Relaxed point defects in Al3Te3Sb (P-3m1)

Each is one defect in a periodic cell, named by the atoms that it adds and removes. Nearby atoms may have rearranged, and its site needn't be the most stable one. Unless it was free, the lattice is the bulk crystal's, which may come from another functional.

One interstitial Al atom (Al25Sb8Te24, charge +3), loosely relaxed in r2SCAN+rVV10:
57
Lattice="-8.4387 0 7.4297 4.2193 -7.3081 7.4297 0 14.6162 7.4297" pbc="T T T"
Te -0.024 2.602 1.686
Sb -0.006 4.848 5.196
Te -0.002 -2.581 5.741
Te -2.253 1.295 5.75
Al -2.238 -1.309 6.379
Al 2.244 -1.336 6.415
Al 0.002 2.499 6.398
Al -2.039 6.006 6.397
Al 1.961 -5.977 8.43
Al -0.021 -2.57 8.436
Al -2.417 1.246 8.415
Al 2.395 1.236 8.45
Al -4.342 4.581 8.424
Al -1.896 8.756 8.414
Al -6.264 1.277 8.472
Al 0.004 12.097 8.459
Te -4.199 9.923 9.022
Te -2.264 13.346 9.026
Te -6.193 -1.29 9.115
Te -2.27 -1.3 9.088
Te 2.23 -1.308 9.129
Te -6.475 5.992 9.106
Te -0.005 2.381 9.188
Te -2.168 6.124 9.187
Te 2.148 6.119 9.171
Sb -0.023 -4.861 9.781
Sb -4.274 2.398 9.864
Sb 0.006 9.819 9.856
Al -0.009 4.872 10.096
Sb -4.22 12.206 12.443
Sb -4.231 -2.45 12.467
Sb 0.014 4.888 12.733
Te -2.251 1.255 13.145
Te -1.98 8.645 13.132
Te 1.995 8.643 13.138
Te -1.969 -6.003 13.21
Te -0.015 -2.618 13.189
Te -6.181 1.273 13.219
Te 2.292 1.266 13.163
Te -4.25 4.687 13.171
Te -6.448 8.608 13.194
Al -4.201 -4.71 13.841
Al -2.274 -1.33 13.822
Al 0.003 2.419 13.781
Al -6.433 6.047 13.825
Al -2.122 6.122 13.795
Al 2.155 6.125 13.797
Al -4.205 9.947 13.813
Al -6.162 13.341 13.839
Al -1.987 8.632 15.849
Al -2.191 1.247 15.854
Al -4.117 4.6 15.855
Al -6.491 8.779 15.861
Te -1.972 6.026 16.465
Te -4.21 9.929 16.522
Sb -4.139 2.396 17.272
Te -4.174 4.707 20.606

Al in place of one Te atom (Al25Sb8Te23, charge +1), relaxed in r2SCAN+rVV10:
56
Lattice="-8.4387 0 7.4297 4.2193 -7.3081 7.4297 0 14.6162 7.4297" pbc="T T T"
Sb 0.017 4.75 5.144
Te -0.057 -2.668 5.789
Te -2.229 1.223 5.837
Al 2.106 -1.348 6.437
Al -1.939 6.003 6.429
Al -2.272 -1.349 6.505
Al 0.029 2.478 6.51
Al 2.081 -5.791 8.01
Al -1.93 8.658 8.424
Al 0.001 12.215 8.414
Al -0.016 -2.697 8.487
Al -2.207 1.218 8.528
Al 2.423 1.154 8.488
Al -6.366 1.86 8.469
Al -4.077 4.747 8.564
Te -2.213 13.573 8.932
Te 1.97 6.011 9.136
Te -1.865 6.081 9.122
Te -4.156 9.943 9.099
Te 2.372 -1.594 9.174
Te -2.192 -1.357 9.217
Te -6.377 -0.836 9.151
Te 0.131 2.344 9.203
Te -6.322 6.046 9.275
Sb 0.132 -5.005 9.689
Sb 0.004 9.904 9.726
Sb -4.153 2.456 9.848
Sb -0.089 4.739 12.47
Sb -4.277 12.203 12.595
Te 1.675 8.358 12.664
Sb -4.213 -2.613 12.912
Te -2.094 -5.914 13.17
Te -6.162 1.194 13.236
Te 2.239 1.258 13.156
Te -4.247 4.653 13.235
Te -6.502 8.561 13.241
Te -2.083 8.553 13.179
Te 0.045 -2.653 13.279
Te -2.26 1.167 13.251
Al -4.589 -5.218 13.516
Al 1.925 5.931 13.708
Al -0.012 2.496 13.838
Al -2.006 5.958 13.845
Al -6.452 5.983 13.871
Al -4.281 9.877 13.879
Al -6.216 13.451 13.92
Al -2.115 -1.348 14.008
Al -4.16 -3.656 15.656
Al -4.232 4.721 15.927
Al -6.449 8.612 15.944
Al -1.988 8.564 15.87
Al -2.17 1.318 15.952
Te -1.984 5.992 16.545
Te -4.194 9.903 16.578
Sb -4.162 2.418 17.289
Te -4.172 4.781 20.577

Al in place of one Te atom (Al25Sb8Te23, charge +3), relaxed in r2SCAN+rVV10:
56
Lattice="-8.4387 0 7.4297 4.2193 -7.3081 7.4297 0 14.6162 7.4297" pbc="T T T"
Sb 0.029 4.683 4.933
Te -0.066 -2.667 5.817
Te -2.287 1.217 5.758
Al -2.047 6.001 6.114
Al 0.011 2.384 6.31
Al 2.151 -1.357 6.416
Al -2.309 -1.36 6.455
Al -4.142 4.626 8.319
Al -1.944 8.54 8.3
Al 2.355 1.307 8.37
Al -0.106 -2.718 8.491
Al -5.805 1.124 8.546
Al -2.189 1.214 8.452
Al -0.012 11.96 8.498
Al 1.497 -6.228 8.574
Te -1.891 5.918 8.806
Te 1.91 5.924 8.776
Te 0.064 2.516 8.994
Te -4.177 9.816 9.015
Te -6.327 6.028 9.115
Te -2.267 -1.334 9.175
Te 2.131 -1.323 9.198
Te -6.253 -1.325 9.32
Te -2.256 13.229 9.256
Al -8.405 4.23 9.555
Sb 0.008 9.616 9.74
Sb -4.074 2.491 9.889
Sb -0.203 -4.899 9.996
Sb 0.096 4.942 12.446
Sb -4.32 12.22 12.535
Sb -4.246 -2.633 12.775
Te 2.272 1.277 13.019
Te -4.119 4.685 13.027
Te -6.447 8.589 13.001
Te -0.061 -2.659 13.077
Te -6.151 1.179 13.119
Te -2.197 1.281 13.104
Te -1.954 8.63 13.188
Te -2.145 -5.963 13.475
Al -6.33 6.013 13.528
Te 2.11 8.679 13.517
Al 0.059 2.606 13.732
Al -2.211 -1.267 13.777
Al -1.931 6.031 13.764
Al -4.234 9.875 13.78
Al 2.011 6.01 13.948
Al -6.239 13.308 14
Al -4.215 -4.574 14.622
Al -4.225 4.716 15.728
Al -6.485 8.544 15.717
Al -2.255 1.386 15.775
Al -2.081 8.541 15.873
Te -2.004 5.964 16.471
Te -4.295 9.856 16.483
Sb -4.188 2.476 17.182
Te -4.219 4.721 20.681

Al in place of one Te atom (Al25Sb8Te23, charge -1), relaxed in r2SCAN+rVV10:
56
Lattice="-8.4387 0 7.4297 4.2193 -7.3081 7.4297 0 14.6162 7.4297" pbc="T T T"
Al 0.034 2.145 2.298
Sb 0.013 4.816 4.986
Te -0.041 -2.62 5.745
Te -2.225 1.255 5.653
Al 0.057 2.472 6.246
Al -1.953 6.009 6.343
Al 2.235 -1.401 6.413
Al -2.269 -1.307 6.364
Al -2.192 1.299 8.344
Al 2.063 -5.811 8.437
Al -0.08 -2.577 8.446
Al 2.293 1.219 8.387
Al -6.219 1.647 8.418
Al -4.139 4.766 8.442
Al -1.954 8.651 8.407
Al -0.044 12.169 8.514
Te 0.076 2.555 8.954
Te 1.956 6.003 9.048
Te -1.908 6.072 9.048
Te 2.198 -1.353 9.115
Te -2.305 -1.26 9.066
Te -6.404 5.985 9.142
Te -4.209 9.903 9.065
Te -2.297 13.447 9.094
Te -6.326 -1.025 9.186
Sb -4.073 2.484 9.743
Sb -0.062 -4.856 9.753
Sb -0.005 9.807 9.766
Sb -0.005 4.846 12.496
Sb -4.305 12.165 12.552
Sb -4.209 -2.722 12.732
Te -1.982 -6.028 13.114
Te -6.13 1.171 13.12
Te 2.254 1.291 13.136
Te 2.003 8.574 13.101
Te 0.023 -2.601 13.174
Te -2.228 1.201 13.176
Te -4.22 4.683 13.163
Te -6.478 8.568 13.165
Te -2.009 8.582 13.173
Al -0.005 2.541 13.793
Al -6.458 5.982 13.777
Al -1.99 5.998 13.82
Al 1.944 6.07 13.84
Al -4.247 9.862 13.841
Al -2.24 -1.378 13.872
Al -6.21 13.416 13.926
Al -4.209 -4.954 14.303
Al -2.206 1.254 15.875
Al -4.235 4.716 15.861
Al -6.485 8.606 15.871
Al -2.038 8.61 15.875
Te -2.021 6.023 16.52
Te -4.269 9.904 16.538
Sb -4.206 2.406 17.176
Te -4.227 4.77 20.687

Al in place of one Te atom (Al25Sb8Te23, charge -3), relaxed in r2SCAN+rVV10:
56
Lattice="-8.4387 0 7.4297 4.2193 -7.3081 7.4297 0 14.6162 7.4297" pbc="T T T"
Al 0.136 2.871 2.085
Sb -0.048 4.872 4.932
Te -2.208 1.279 5.612
Te -0.036 -2.599 5.678
Al 0.054 2.524 6.194
Al 2.273 -1.382 6.289
Al -2.257 -1.285 6.317
Al -1.996 5.966 6.424
Al 2.259 1.237 8.328
Al -2.221 1.324 8.313
Al -0.05 -2.629 8.384
Al -4.295 4.65 8.467
Al -1.982 8.585 8.471
Al 2.362 -5.755 8.632
Al -6.471 1.389 8.644
Al -0.048 12.085 8.552
Te 0.059 2.597 8.91
Te -2.239 -1.255 9.011
Te 2.203 -1.329 9.001
Te -6.2 -1.361 9.137
Te -6.541 5.953 9.095
Te -2.083 6.013 9.143
Te 1.946 6.028 9.068
Te -4.161 9.945 9.116
Te -2.249 13.418 9.147
Sb 0.014 -4.884 9.73
Sb -4.164 2.357 9.726
Sb -0.017 9.727 9.799
Sb -4.19 -2.589 12.481
Sb 0.045 4.889 12.548
Sb -4.294 12.17 12.514
Te -6.146 1.22 13.065
Te -1.964 -6.048 13.23
Te -0.031 -2.593 13.195
Te -2.189 1.273 13.214
Te 2.236 1.253 13.203
Te -4.27 4.714 13.16
Te -6.453 8.586 13.161
Te -1.988 8.558 13.165
Te 2.099 8.659 13.218
Al -2.307 -1.327 13.815
Al -6.532 6.001 13.786
Al -2.001 5.98 13.817
Al -4.21 9.876 13.825
Al 0.029 2.59 13.855
Al 1.979 6.167 13.909
Al -6.231 13.378 13.907
Al -4.106 -4.669 14.348
Al -2.164 1.255 15.933
Al -4.267 4.709 15.861
Al -6.476 8.623 15.875
Al -1.963 8.59 15.875
Te -2.034 5.996 16.514
Te -4.216 9.864 16.512
Sb -4.243 2.401 17.157
Te -4.269 4.75 20.711

Al in place of one Te atom (Al25Sb8Te23, charge +2, atomic moments summing to 0.4 μB), relaxed in r2SCAN+rVV10:
56
Lattice="-8.4387 0 7.4297 4.2193 -7.3081 7.4297 0 14.6162 7.4297" pbc="T T T"
Sb 0.02 4.682 5.006
Te -0.061 -2.647 5.819
Te -2.309 1.21 5.794
Al -2.059 5.99 6.161
Al -0.012 2.38 6.37
Al -2.305 -1.369 6.478
Al 2.149 -1.357 6.467
Al 1.914 -6.017 8.306
Al -1.932 8.561 8.322
Al 2.348 1.275 8.436
Al -4.132 4.653 8.362
Al -0.057 -2.708 8.502
Al -2.23 1.197 8.486
Al -6.058 1.294 8.528
Al -0.033 12.012 8.458
Te -1.878 5.94 8.85
Te 1.929 5.948 8.879
Te -4.149 9.877 9.013
Te 0.038 2.485 9.053
Te -2.229 13.365 9.09
Te -2.246 -1.358 9.197
Te 2.203 -1.359 9.232
Te -6.272 6.087 9.193
Te -6.286 -1.226 9.253
Al -8.26 4.122 9.585
Sb 0.014 9.683 9.731
Sb 0.006 -4.972 9.832
Sb -4.155 2.477 9.869
Sb 0.017 4.856 12.414
Sb -4.306 12.213 12.537
Sb -4.272 -2.692 12.878
Te 2.259 1.262 13.04
Te -0.07 -2.671 13.112
Te -2.235 1.228 13.146
Te -4.16 4.675 13.083
Te 1.975 8.542 13.075
Te -6.464 8.578 13.072
Te -6.165 1.183 13.179
Te -1.989 8.611 13.157
Te -2.211 -5.959 13.393
Al -6.362 6.005 13.624
Al 0.026 2.561 13.734
Al -1.946 6.015 13.764
Al 1.966 6.009 13.803
Al -4.239 9.875 13.802
Al -2.235 -1.317 13.869
Al -6.252 13.342 13.951
Al -4.406 -4.789 14.572
Al -2.225 1.401 15.82
Al -4.213 4.738 15.782
Al -6.451 8.561 15.786
Al -2.001 8.564 15.851
Te -1.975 5.979 16.467
Te -4.237 9.866 16.505
Sb -4.18 2.483 17.206
Te -4.216 4.707 20.637

Al in place of one Te atom (Al25Sb8Te23, charge -2, atomic moments summing to 0.3 μB), relaxed in r2SCAN+rVV10:
56
Lattice="-8.4387 0 7.4297 4.2193 -7.3081 7.4297 0 14.6162 7.4297" pbc="T T T"
Al 0.035 2.646 2.137
Sb -0.02 4.858 4.969
Te -2.209 1.262 5.61
Te -0.026 -2.602 5.693
Al 0.052 2.502 6.21
Al 2.272 -1.383 6.323
Al -2.257 -1.297 6.325
Al -1.966 5.999 6.402
Al -2.213 1.315 8.308
Al -0.051 -2.613 8.399
Al 2.261 1.234 8.35
Al -4.211 4.703 8.45
Al -1.976 8.619 8.458
Al 2.204 -5.779 8.568
Al -6.376 1.503 8.577
Al -0.028 12.121 8.553
Te 0.054 2.588 8.922
Te -2.249 -1.255 9.025
Te 2.213 -1.335 9.033
Te -6.459 5.994 9.098
Te -2.001 6.044 9.113
Te 1.96 6.017 9.06
Te -4.213 9.906 9.114
Te -2.251 13.419 9.145
Te -6.238 -1.212 9.168
Sb -0.048 -4.87 9.745
Sb -4.118 2.417 9.732
Sb -0.007 9.753 9.791
Sb 0.039 4.875 12.542
Sb -4.299 12.171 12.519
Sb -4.175 -2.644 12.569
Te -6.134 1.212 13.086
Te -1.98 -6.041 13.209
Te 0.011 -2.577 13.176
Te -2.2 1.264 13.19
Te 2.246 1.279 13.189
Te -4.241 4.702 13.163
Te -6.47 8.576 13.153
Te -2.011 8.562 13.154
Te 2.044 8.61 13.183
Al -2.263 -1.338 13.818
Al 0.016 2.575 13.843
Al -6.494 5.996 13.785
Al -1.991 5.99 13.823
Al -4.233 9.873 13.819
Al 1.978 6.12 13.905
Al -6.215 13.393 13.923
Al -4.178 -4.774 14.333
Al -2.204 1.262 15.892
Al -4.248 4.714 15.862
Al -6.485 8.613 15.863
Al -2.006 8.604 15.863
Te -2.032 6.017 16.523
Te -4.249 9.879 16.512
Sb -4.233 2.401 17.166
Te -4.242 4.749 20.716

Te in place of one Sb atom (Al48Sb15Te49, charge +1), relaxed in r2SCAN+rVV10:
112
Lattice="0 0 -14.8594 -8.4387 -14.6162 0 -16.8774 0 0" pbc="T T T"
Al -23.187 -13.384 -13.874
Al -18.994 -13.393 -13.891
Al -21.102 -9.764 -13.879
Al -14.631 -13.323 -13.821
Al -10.673 -13.34 -13.832
Al -12.665 -9.885 -13.832
Al -18.861 -5.999 -13.817
Al -14.88 -6.027 -13.843
Al -10.424 -6.013 -13.829
Al -6.444 -6.012 -13.834
Al -16.897 -2.586 -13.817
Al -8.439 -2.585 -13.823
Te -16.885 -12.007 -13.176
Te -8.426 -12.012 -13.171
Te -18.864 -8.607 -13.159
Te -14.907 -8.608 -13.186
Te -10.437 -8.59 -13.164
Te -6.475 -8.623 -13.176
Te -12.655 -4.72 -13.181
Te -4.218 -4.722 -13.162
Te -14.636 -1.284 -13.156
Te -10.709 -1.297 -13.178
Te -2.248 -1.297 -13.164
Te -6.227 -1.276 -13.148
Te -21.085 -12.183 -12.685
Sb -12.644 -12.174 -12.492
Sb -16.854 -4.882 -12.487
Sb -8.433 -4.881 -12.493
Sb -16.888 -9.74 -9.777
Sb -8.455 -9.739 -9.776
Sb -12.673 -2.433 -9.774
Sb -4.234 -2.431 -9.774
Te -23.071 -13.318 -9.105
Te -19.092 -13.338 -9.126
Te -14.629 -13.32 -9.095
Te -10.657 -13.337 -9.117
Te -21.097 -9.892 -9.111
Te -12.659 -9.893 -9.1
Te -18.848 -6.007 -9.096
Te -14.873 -6.028 -9.117
Te -10.411 -6.01 -9.095
Te -6.433 -6.028 -9.12
Te -16.882 -2.585 -9.099
Te -8.439 -2.587 -9.099
Al -16.866 -12.036 -8.459
Al -8.435 -12.035 -8.459
Al -14.89 -8.603 -8.459
Al -6.456 -8.603 -8.464
Al -12.65 -4.731 -8.455
Al -4.211 -4.726 -8.453
Al -10.673 -1.301 -8.461
Al -2.239 -1.297 -8.455
Al -18.868 -8.587 -8.449
Al -10.436 -8.588 -8.443
Al -14.655 -1.285 -8.446
Al -6.213 -1.284 -8.44
Al -23.081 -13.32 -6.403
Al -19.097 -13.336 -6.417
Al -14.638 -13.322 -6.398
Al -10.663 -13.336 -6.412
Al -21.101 -9.885 -6.408
Al -12.663 -9.887 -6.4
Al -18.86 -6.009 -6.399
Al -14.879 -6.025 -6.412
Al -10.42 -6.012 -6.398
Al -6.439 -6.023 -6.416
Al -16.887 -2.579 -6.401
Al -8.441 -2.58 -6.401
Te -16.874 -12.03 -5.762
Te -8.434 -12.029 -5.762
Te -14.903 -8.607 -5.764
Te -6.463 -8.607 -5.768
Te -12.653 -4.72 -5.758
Te -4.215 -4.72 -5.755
Te -10.684 -1.298 -5.765
Te -2.249 -1.299 -5.758
Te -18.877 -8.589 -5.747
Te -10.437 -8.588 -5.74
Te -14.66 -1.278 -5.744
Te -6.217 -1.281 -5.736
Sb -21.081 -12.183 -5.093
Sb -12.642 -12.184 -5.081
Sb -16.861 -4.876 -5.081
Sb -8.421 -4.877 -5.082
Sb -16.878 -9.73 -2.37
Sb -8.468 -9.733 -2.367
Sb -12.675 -2.449 -2.368
Sb -4.235 -2.431 -2.343
Te -23.075 -13.322 -1.651
Te -19.095 -13.337 -1.674
Te -14.631 -13.317 -1.656
Te -10.66 -13.337 -1.673
Te -21.101 -9.888 -1.658
Te -12.662 -9.896 -1.67
Te -18.852 -6.008 -1.652
Te -14.879 -6.027 -1.686
Te -10.411 -6.01 -1.666
Te -6.439 -6.025 -1.675
Te -16.884 -2.587 -1.653
Te -8.443 -2.584 -1.66
Al -16.855 -12.014 -1.04
Al -8.45 -12.016 -1.035
Al -18.846 -8.586 -1.027
Al -14.888 -8.6 -1.026
Al -10.443 -8.587 -1.01
Al -6.484 -8.599 -1.039
Al -12.652 -4.737 -1.022
Al -4.214 -4.718 -1.007
Al -14.646 -1.309 -1.023
Al -10.688 -1.321 -1.04
Al -6.21 -1.285 -0.997
Al -2.246 -1.3 -1.007

Sb in place of one Te atom (Al48Sb17Te47, charge -1), relaxed in r2SCAN+rVV10:
112
Lattice="0 0 -14.8594 -8.4387 -14.6162 0 -16.8774 0 0" pbc="T T T"
Al -19.11 -13.335 -13.862
Al -23.194 -13.285 -13.787
Al -14.625 -13.318 -13.847
Al -10.537 -13.294 -13.801
Al -21.12 -9.927 -13.829
Al -12.654 -9.921 -13.834
Al -18.858 -6.021 -13.824
Al -14.885 -6.035 -13.842
Al -10.435 -6.022 -13.836
Al -6.423 -6.041 -13.843
Al -16.883 -2.575 -13.805
Al -8.441 -2.586 -13.841
Te -16.872 -12.049 -13.21
Te -18.897 -8.599 -13.173
Te -14.894 -8.616 -13.198
Te -10.438 -8.589 -13.179
Te -6.476 -8.616 -13.197
Te -12.661 -4.724 -13.19
Te -4.207 -4.718 -13.188
Te -14.652 -1.295 -13.177
Te -10.678 -1.306 -13.205
Te -6.22 -1.285 -13.183
Te -2.249 -1.311 -13.198
Sb -8.429 -11.924 -13.037
Sb -21.081 -12.22 -12.533
Sb -12.638 -12.215 -12.536
Sb -16.861 -4.894 -12.509
Sb -8.423 -4.888 -12.532
Sb -16.895 -9.738 -9.78
Sb -8.458 -9.717 -9.786
Sb -12.675 -2.427 -9.778
Sb -4.236 -2.425 -9.778
Te -23.07 -13.309 -9.109
Te -19.099 -13.331 -9.126
Te -14.632 -13.311 -9.107
Te -10.662 -13.328 -9.13
Te -21.107 -9.889 -9.11
Te -12.659 -9.888 -9.108
Te -18.853 -6.006 -9.102
Te -14.878 -6.025 -9.122
Te -10.417 -6.004 -9.098
Te -6.437 -6.024 -9.121
Te -16.882 -2.578 -9.107
Te -8.443 -2.578 -9.106
Al -16.873 -12.035 -8.459
Al -8.435 -12.025 -8.477
Al -14.894 -8.603 -8.462
Al -12.654 -4.721 -8.454
Al -4.215 -4.722 -8.456
Al -10.678 -1.29 -8.459
Al -2.237 -1.284 -8.463
Al -18.88 -8.588 -8.449
Al -10.432 -8.584 -8.433
Al -6.464 -8.601 -8.449
Al -14.657 -1.27 -8.448
Al -6.216 -1.275 -8.444
Al -23.082 -13.31 -6.412
Al -19.106 -13.327 -6.421
Al -14.639 -13.313 -6.408
Al -10.664 -13.325 -6.426
Al -21.11 -9.887 -6.41
Al -12.665 -9.885 -6.408
Al -18.862 -6.007 -6.405
Al -14.884 -6.021 -6.418
Al -10.426 -6.009 -6.401
Al -6.443 -6.025 -6.417
Al -16.887 -2.572 -6.408
Al -8.447 -2.575 -6.406
Te -16.877 -12.028 -5.76
Te -8.438 -12.021 -5.775
Te -14.906 -8.601 -5.764
Te -12.658 -4.716 -5.755
Te -4.219 -4.717 -5.757
Te -10.687 -1.293 -5.761
Te -2.247 -1.289 -5.765
Te -18.886 -8.583 -5.744
Te -10.448 -8.58 -5.726
Te -6.466 -8.601 -5.748
Te -14.664 -1.271 -5.744
Te -6.223 -1.274 -5.739
Sb -21.086 -12.18 -5.082
Sb -12.644 -12.18 -5.083
Sb -16.865 -4.87 -5.085
Sb -8.425 -4.873 -5.085
Sb -8.454 -9.779 -2.353
Sb -16.895 -9.747 -2.337
Sb -12.686 -2.43 -2.342
Sb -4.216 -2.428 -2.343
Te -23.086 -13.317 -1.663
Te -19.096 -13.346 -1.711
Te -14.621 -13.325 -1.689
Te -10.63 -13.331 -1.687
Te -21.109 -9.906 -1.674
Te -12.657 -9.9 -1.679
Te -18.846 -6.019 -1.663
Te -14.88 -6.035 -1.689
Te -10.422 -6.012 -1.673
Te -6.426 -6.031 -1.688
Te -8.438 -2.589 -1.679
Te -16.879 -2.58 -1.643
Al -16.867 -12.062 -1.043
Al -18.89 -8.602 -1.013
Al -14.884 -8.614 -1.032
Al -10.412 -8.605 -1.028
Al -6.481 -8.619 -1.039
Al -12.656 -4.726 -1.029
Al -4.206 -4.723 -1.027
Al -10.678 -1.303 -1.041
Al -6.206 -1.286 -1.026
Al -2.227 -1.255 -1.018
Al -14.659 -1.245 -1.003
Al -8.427 -12.011 -0.848

One Al vacancy (Al47Sb16Te48, charge -3), relaxed in r2SCAN+rVV10:
111
Lattice="0 0 -14.8594 -8.4387 -14.6162 0 -16.8774 0 0" pbc="T T T"
Al -19.121 -13.31 -13.852
Al -23.09 -13.296 -13.829
Al -14.632 -13.292 -13.836
Al -10.667 -13.312 -13.844
Al -21.128 -9.877 -13.823
Al -12.661 -9.874 -13.819
Al -18.865 -5.996 -13.832
Al -14.893 -6.011 -13.848
Al -10.429 -6.007 -13.812
Al -6.451 -6.022 -13.83
Al -16.892 -2.561 -13.833
Al -8.453 -2.57 -13.838
Te -16.882 -12.018 -13.193
Te -8.444 -12.008 -13.2
Te -18.896 -8.572 -13.167
Te -14.909 -8.589 -13.185
Te -12.667 -4.713 -13.175
Te -4.223 -4.713 -13.176
Te -14.673 -1.26 -13.162
Te -10.689 -1.279 -13.191
Te -6.233 -1.258 -13.171
Te -2.25 -1.279 -13.183
Te -10.446 -8.572 -13.11
Te -6.479 -8.591 -13.14
Sb -21.092 -12.172 -12.489
Sb -12.644 -12.171 -12.486
Sb -16.871 -4.86 -12.509
Sb -8.431 -4.858 -12.497
Sb -8.475 -9.921 -9.771
Sb -16.899 -9.74 -9.767
Sb -12.674 -2.447 -9.794
Sb -4.222 -2.44 -9.783
Te -23.172 -13.323 -9.077
Te -19.113 -13.322 -9.138
Te -14.596 -13.297 -9.116
Te -10.506 -13.312 -9.113
Te -21.147 -9.902 -9.119
Te -12.633 -9.881 -9.129
Te -6.431 -6.053 -9.131
Te -18.858 -6.016 -9.115
Te -14.882 -6.024 -9.135
Te -10.421 -6.018 -9.114
Te -16.879 -2.567 -9.109
Te -8.432 -2.555 -9.116
Al -16.864 -12.071 -8.492
Al -10.297 -8.654 -8.515
Al -6.618 -8.689 -8.528
Al -18.93 -8.604 -8.484
Al -14.861 -8.609 -8.499
Al -12.636 -4.728 -8.483
Al -4.237 -4.726 -8.484
Al -10.694 -1.289 -8.495
Al -6.185 -1.266 -8.476
Al -14.63 -1.184 -8.498
Al -2.245 -1.174 -8.525
Al -23.29 -13.253 -6.483
Al -10.432 -13.24 -6.513
Al -19.144 -13.303 -6.435
Al -14.589 -13.282 -6.419
Al -21.161 -9.914 -6.431
Al -12.621 -9.897 -6.441
Al -6.43 -6.067 -6.449
Al -18.865 -6.017 -6.422
Al -14.887 -6.025 -6.437
Al -10.433 -6.038 -6.435
Al -8.436 -2.559 -6.42
Al -16.887 -2.529 -6.439
Te -16.872 -12.04 -5.793
Te -18.916 -8.597 -5.78
Te -14.883 -8.607 -5.8
Te -10.405 -8.593 -5.769
Te -6.518 -8.628 -5.79
Te -12.658 -4.726 -5.778
Te -4.22 -4.726 -5.778
Te -14.656 -1.27 -5.794
Te -10.686 -1.287 -5.793
Te -6.207 -1.261 -5.766
Te -2.24 -1.261 -5.826
Te -8.427 -12.181 -5.275
Sb -12.547 -12.199 -5.16
Sb -21.167 -12.217 -5.148
Sb -16.869 -4.862 -5.135
Sb -8.421 -4.879 -5.138
Sb -16.901 -9.721 -2.352
Sb -8.471 -9.687 -2.334
Sb -12.686 -2.415 -2.35
Sb -4.236 -2.415 -2.349
Te -23.075 -13.301 -1.667
Te -19.105 -13.319 -1.699
Te -14.638 -13.3 -1.679
Te -10.673 -13.316 -1.686
Te -21.12 -9.875 -1.667
Te -12.663 -9.873 -1.663
Te -18.865 -5.999 -1.671
Te -14.881 -6.015 -1.692
Te -10.425 -5.992 -1.652
Te -6.444 -6.012 -1.675
Te -16.888 -2.557 -1.674
Te -8.448 -2.562 -1.681
Al -16.879 -12.022 -1.03
Al -8.442 -12.015 -1.049
Al -18.89 -8.581 -1.01
Al -14.9 -8.594 -1.023
Al -10.441 -8.568 -0.958
Al -6.477 -8.586 -0.982
Al -12.659 -4.706 -1.015
Al -4.224 -4.707 -1.015
Al -14.662 -1.255 -1.006
Al -10.688 -1.28 -1.028
Al -6.218 -1.264 -1.013
Al -2.244 -1.269 -1.021
